Relaxed structures: P6422 TaSi2(0001) on I4/mmm ZrH2(101)

6 cells of TaSi2(0001) on 12 of ZrH2(101), with [1-210] along [11-1]; the film is strained by +4.8% and −3.7% in the plane and +0.1% along its normal. The learned potential PET-MAD placed the film on the substrate, for up to three pairs of terminations. DFT then relaxed up to 6 Å on each side of the interface, with the rest of the substrate held and the rest of the film rigid, and the same atoms of each slab alone.

The interface (96 H, 72 Si, 36 Ta and 48 Zr atoms), relaxed in r2SCAN+rVV10:
252
Lattice="-9.9901 0 0 2.5991 -11.9277 0 0 0 35.84" pbc="T T F"
H -6.461 -10.439 6.571
H -3.131 -10.439 6.571
H 0.199 -10.439 6.571
H -7.943 -7.457 6.571
H -4.613 -7.457 6.571
H -1.283 -7.457 6.571
H -6.095 -4.475 6.571
H -2.765 -4.475 6.571
H 0.565 -4.475 6.571
H -7.578 -1.493 6.571
H -4.248 -1.493 6.571
H -0.918 -1.493 6.571
Zr -4.764 -9.432 7.436
Zr -1.434 -9.432 7.436
Zr 1.896 -9.432 7.436
Zr -6.247 -6.45 7.436
Zr -2.916 -6.45 7.436
Zr 0.414 -6.45 7.436
Zr -7.729 -3.468 7.436
Zr -4.399 -3.468 7.436
Zr -1.069 -3.468 7.436
Zr -9.211 -0.486 7.436
Zr -5.881 -0.486 7.436
Zr -2.551 -0.486 7.436
H -4.962 -11.375 8.095
H -1.632 -11.375 8.095
H 1.698 -11.375 8.095
H -6.444 -8.393 8.095
H -3.114 -8.393 8.095
H 0.216 -8.393 8.095
H -7.926 -5.411 8.095
H -4.596 -5.411 8.095
H -1.266 -5.411 8.095
H -9.409 -2.429 8.095
H -6.079 -2.429 8.095
H -2.749 -2.429 8.095
H -4.99 -9.294 9.464
H -1.66 -9.294 9.464
H 1.67 -9.294 9.464
H -6.473 -6.312 9.464
H -3.143 -6.312 9.464
H 0.187 -6.312 9.464
H -7.955 -3.33 9.464
H -4.625 -3.33 9.464
H -1.295 -3.33 9.464
H -9.437 -0.348 9.464
H -6.107 -0.348 9.464
H -2.777 -0.348 9.464
Zr -5.181 -11.238 10.222
Zr -1.851 -11.238 10.222
Zr 1.479 -11.238 10.222
Zr -6.663 -8.256 10.222
Zr -3.333 -8.256 10.222
Zr -0.003 -8.256 10.222
Zr -8.145 -5.274 10.222
Zr -4.815 -5.274 10.222
Zr -1.485 -5.274 10.222
Zr -6.298 -2.292 10.222
Zr -2.967 -2.292 10.222
Zr 0.363 -2.292 10.222
H -6.845 -10.207 10.904
H -3.514 -10.207 10.904
H -0.184 -10.207 10.904
H -8.327 -7.225 10.904
H -4.997 -7.225 10.904
H -1.667 -7.225 10.904
H -6.479 -4.243 10.904
H -3.149 -4.243 10.904
H 0.181 -4.243 10.904
H -7.961 -1.261 10.904
H -4.631 -1.261 10.904
H -1.301 -1.261 10.904
H -5.344 -11.152 12.296
H -2.023 -11.169 12.298
H 1.301 -11.158 12.296
H -6.827 -8.157 12.271
H -3.495 -8.184 12.283
H -0.205 -8.158 12.263
H -4.944 -5.163 12.301
H -8.313 -5.113 12.281
H -1.649 -5.149 12.289
H -6.447 -2.171 12.31
H -3.103 -2.203 12.316
H 0.201 -2.152 12.308
Zr 1.451 -7.077 12.867
Zr -7.028 -10.122 12.955
Zr -3.686 -10.126 12.997
Zr -0.384 -10.113 12.965
Zr -5.141 -7.133 12.973
Zr -1.868 -7.108 12.975
Zr -6.626 -4.114 12.978
Zr -0.003 -4.074 12.998
Zr -4.771 -1.178 13.034
Zr -8.136 -1.15 13.03
Zr -3.283 -4.141 13.072
Zr -1.461 -1.154 13.066
H 1.316 -9.081 13.524
H -5.334 -9.107 13.642
H -6.793 -6.093 13.553
H -0.18 -6.054 13.591
H -2.015 -9.088 13.671
H -3.498 -6.109 13.74
H -8.267 -3.103 13.741
H -6.423 -0.17 13.709
H -4.943 -3.122 13.772
H -1.621 -3.082 13.793
H -9.771 -0.121 13.767
H -3.109 -0.132 13.761
H 1.328 -6.968 14.852
H -3.749 -10.107 15.028
H -7.162 -10.037 15.019
H -0.413 -10.025 15.02
H -6.651 -4.153 15.045
H -5.225 -7.138 15.061
H -1.993 -7.051 15.07
H -0.064 -3.982 15.118
H -8.214 -1.09 15.099
H -4.775 -1.127 15.092
H -3.328 -4.145 15.176
H -1.5 -1.114 15.171
Zr 1.194 -8.817 15.557
Zr -6.993 -6.157 15.614
Zr -0.241 -5.98 15.681
Zr -5.449 -9.16 15.75
Zr -2.06 -9.082 15.81
Zr -3.622 -6.067 15.935
H -8.524 -5.051 15.904
Zr -8.214 -3.113 15.935
H -6.569 -2.083 15.924
Zr -6.46 -0.129 15.868
Zr -7.303 -11.9 15.99
Zr -0.495 -11.915 15.96
H -7.064 -8.056 16.037
Zr -4.992 -3.187 15.973
Zr -1.694 -3.049 15.998
H -5.551 -11.062 16.064
H -2.188 -11.023 16.092
H -0.442 -7.933 16.053
H 1.133 -10.551 16.539
H -5.455 -5.266 16.531
H -3.441 -1.933 16.546
H -3.786 -8.404 16.65
H -1.828 -5.159 16.561
H 0.263 -1.925 16.608
Si 1.21 -6.935 18.033
Si -1.458 -10.768 18.32
Si -6.247 -10.732 18.274
Ta 1.099 -9.64 18.343
Si -6.418 -8.164 18.315
Ta -6.247 -5.492 18.331
Si 0.927 -4.289 18.257
Si -3.799 -4.219 18.293
Si -6.464 -2.813 18.303
Si -1.527 -0.387 18.297
Ta -3.874 -9.455 18.357
Si -1.307 -8.199 18.36
Ta -1.436 -5.533 18.425
Ta -4.008 -1.551 18.373
Ta -8.964 -1.549 18.374
Si -3.847 -6.805 18.494
Si -6.51 -0.158 18.512
Si -1.393 -2.949 18.59
Si 1.043 -8.178 20.533
Si -6.299 -6.879 20.537
Ta 1.105 -5.555 20.522
Si -6.502 -4.185 20.524
Si -3.76 -10.819 20.617
Si 1.222 -10.848 20.555
Ta -6.376 -9.507 20.59
Ta -1.357 -9.526 20.618
Si -3.981 -8.158 20.59
Si -1.267 -6.912 20.575
Ta -3.909 -5.493 20.634
Si -1.527 -4.219 20.642
Si -8.822 -2.911 20.558
Si -3.856 -2.873 20.576
Ta -6.441 -1.563 20.611
Ta -1.452 -1.538 20.642
Si -9.04 -0.217 20.581
Si -4.045 -0.207 20.577
Si -7.609 -10.229 22.742
Si -0.1 -8.777 22.739
Ta -7.629 -7.521 22.741
Ta -2.632 -7.519 22.75
Si -5.166 -6.263 22.749
Si -0.132 -6.246 22.733
Si -7.659 -4.821 22.718
Ta -0.166 -3.544 22.747
Ta -5.102 -11.495 22.754
Ta -0.107 -11.499 22.753
Si -2.606 -10.224 22.771
Si -5.127 -8.787 22.753
Si -2.669 -4.815 22.782
Ta -5.177 -3.546 22.751
Si -7.687 -2.288 22.754
Si -2.701 -2.288 22.758
Si -5.184 -0.831 22.752
Si -0.186 -0.829 22.761
Si -6.422 -10.841 24.935
Si -1.427 -10.841 24.935
Ta -3.868 -9.508 24.901
Ta 1.127 -9.508 24.901
Si -6.306 -8.174 24.933
Si -1.311 -8.174 24.933
Si -3.959 -6.865 24.935
Si 1.036 -6.865 24.935
Ta -6.399 -5.532 24.901
Ta -1.405 -5.532 24.901
Si -8.838 -4.199 24.933
Si -3.842 -4.199 24.933
Si -6.49 -2.889 24.935
Si -1.495 -2.889 24.935
Ta -8.931 -1.556 24.901
Ta -3.936 -1.556 24.901
Si -6.374 -0.223 24.933
Si -1.379 -0.223 24.933
Si -3.763 -10.853 27.09
Si 1.232 -10.853 27.09
Si -3.979 -8.165 27.096
Si 1.016 -8.165 27.096
Si -6.294 -6.878 27.09
Si -1.299 -6.878 27.09
Si -6.51 -4.189 27.096
Si -1.515 -4.189 27.096
Si -8.825 -2.902 27.09
Si -3.83 -2.902 27.09
Si -9.042 -0.213 27.096
Si -4.047 -0.213 27.096
Ta -6.368 -9.511 27.166
Ta -1.373 -9.511 27.166
Ta -3.904 -5.535 27.166
Ta 1.091 -5.535 27.166
Ta -6.435 -1.559 27.166
Ta -1.44 -1.559 27.166
Ta -5.098 -11.495 29.154
Ta -0.102 -11.495 29.154
Ta -7.629 -7.519 29.154
Ta -2.634 -7.519 29.154
Ta -5.165 -3.543 29.154
Ta -0.17 -3.543 29.154
Si -7.738 -10.195 29.318
Si -2.743 -10.195 29.318
Si -5.005 -8.813 29.317
Si -0.01 -8.813 29.317
Si -5.274 -6.22 29.318
Si -0.279 -6.22 29.318
Si -7.536 -4.837 29.317
Si -2.541 -4.837 29.317
Si -7.806 -2.244 29.318
Si -2.811 -2.244 29.318
Si -5.072 -0.861 29.317
Si -0.077 -0.861 29.317

The strained slab of P6422 TaSi2(0001) alone (72 Si and 36 Ta atoms), relaxed in r2SCAN+rVV10:
108
Lattice="-9.9901 0 0 2.5991 -11.9277 0 0 0 24" pbc="T T F"
Si -6.654 -10.634 6.325
Si -1.66 -10.633 6.323
Si -6.129 -0.401 6.336
Si -1.133 -0.402 6.337
Si -6.728 -8.203 6.407
Si -1.743 -8.204 6.405
Si -8.88 -4.22 6.447
Si -3.878 -4.218 6.447
Si -6.026 -2.832 6.402
Si -1.039 -2.834 6.404
Si -3.931 -6.847 6.451
Si 1.07 -6.847 6.452
Ta -4.144 -9.613 6.623
Ta 0.853 -9.612 6.623
Ta -6.4 -5.518 6.595
Ta -1.407 -5.521 6.595
Ta -8.65 -1.44 6.626
Ta -3.653 -1.436 6.626
Ta -6.408 -9.494 8.739
Ta -1.413 -9.495 8.738
Si -4.014 -8.162 8.721
Si 0.981 -8.162 8.721
Si -6.311 -6.865 8.736
Si -1.316 -6.866 8.737
Si -6.482 -4.186 8.738
Si -1.486 -4.186 8.738
Si -8.775 -2.889 8.72
Si -3.78 -2.888 8.72
Ta -6.378 -1.558 8.741
Ta -1.383 -1.558 8.742
Si -3.785 -10.859 8.759
Si 1.21 -10.86 8.758
Ta -3.899 -5.525 8.756
Ta 1.096 -5.525 8.756
Si -9.004 -0.193 8.759
Si -4.009 -0.192 8.76
Ta -5.095 -11.488 10.937
Ta -0.1 -11.488 10.937
Si -7.617 -10.217 10.908
Si -2.622 -10.216 10.908
Si -5.13 -8.79 10.896
Si -0.135 -8.79 10.896
Ta -7.642 -7.514 10.912
Ta -2.647 -7.514 10.912
Si -5.154 -6.25 10.902
Si -0.159 -6.251 10.903
Si -7.637 -4.801 10.902
Si -2.642 -4.801 10.902
Ta -5.149 -3.536 10.912
Ta -0.154 -3.536 10.912
Si -7.661 -2.26 10.898
Si -2.666 -2.26 10.898
Si -5.172 -0.832 10.907
Si -0.177 -0.832 10.907
Si -6.418 -10.834 13.094
Si -1.423 -10.834 13.094
Ta -3.864 -9.501 13.06
Ta 1.131 -9.501 13.06
Si -6.302 -8.167 13.092
Si -1.307 -8.167 13.092
Si -3.954 -6.858 13.094
Si 1.041 -6.858 13.094
Ta -6.395 -5.525 13.06
Ta -1.4 -5.525 13.06
Si -8.833 -4.191 13.092
Si -3.838 -4.191 13.092
Si -6.486 -2.882 13.094
Si -1.491 -2.882 13.094
Ta -8.927 -1.549 13.06
Ta -3.932 -1.549 13.06
Si -6.37 -0.215 13.092
Si -1.375 -0.215 13.092
Si -3.759 -10.846 15.25
Si 1.236 -10.846 15.25
Si -6.29 -6.87 15.25
Si -1.295 -6.87 15.25
Si -8.821 -2.894 15.25
Si -3.826 -2.894 15.25
Ta -6.364 -9.504 15.325
Ta -1.369 -9.504 15.325
Si -3.975 -8.158 15.255
Si 1.02 -8.158 15.255
Ta -3.9 -5.528 15.325
Ta 1.095 -5.528 15.325
Si -6.506 -4.182 15.255
Si -1.511 -4.182 15.255
Ta -6.431 -1.552 15.325
Ta -1.436 -1.552 15.325
Si -9.038 -0.206 15.255
Si -4.043 -0.206 15.255
Ta -5.093 -11.488 17.314
Ta -0.098 -11.488 17.314
Ta -7.625 -7.512 17.314
Ta -2.63 -7.512 17.314
Ta -5.161 -3.536 17.314
Ta -0.166 -3.536 17.314
Si -7.734 -10.188 17.477
Si -2.739 -10.188 17.477
Si -5.001 -8.806 17.477
Si -0.005 -8.806 17.477
Si -5.27 -6.213 17.477
Si -0.275 -6.213 17.477
Si -7.532 -4.83 17.477
Si -2.537 -4.83 17.477
Si -7.802 -2.237 17.477
Si -2.807 -2.237 17.477
Si -5.068 -0.854 17.477
Si -0.073 -0.854 17.477
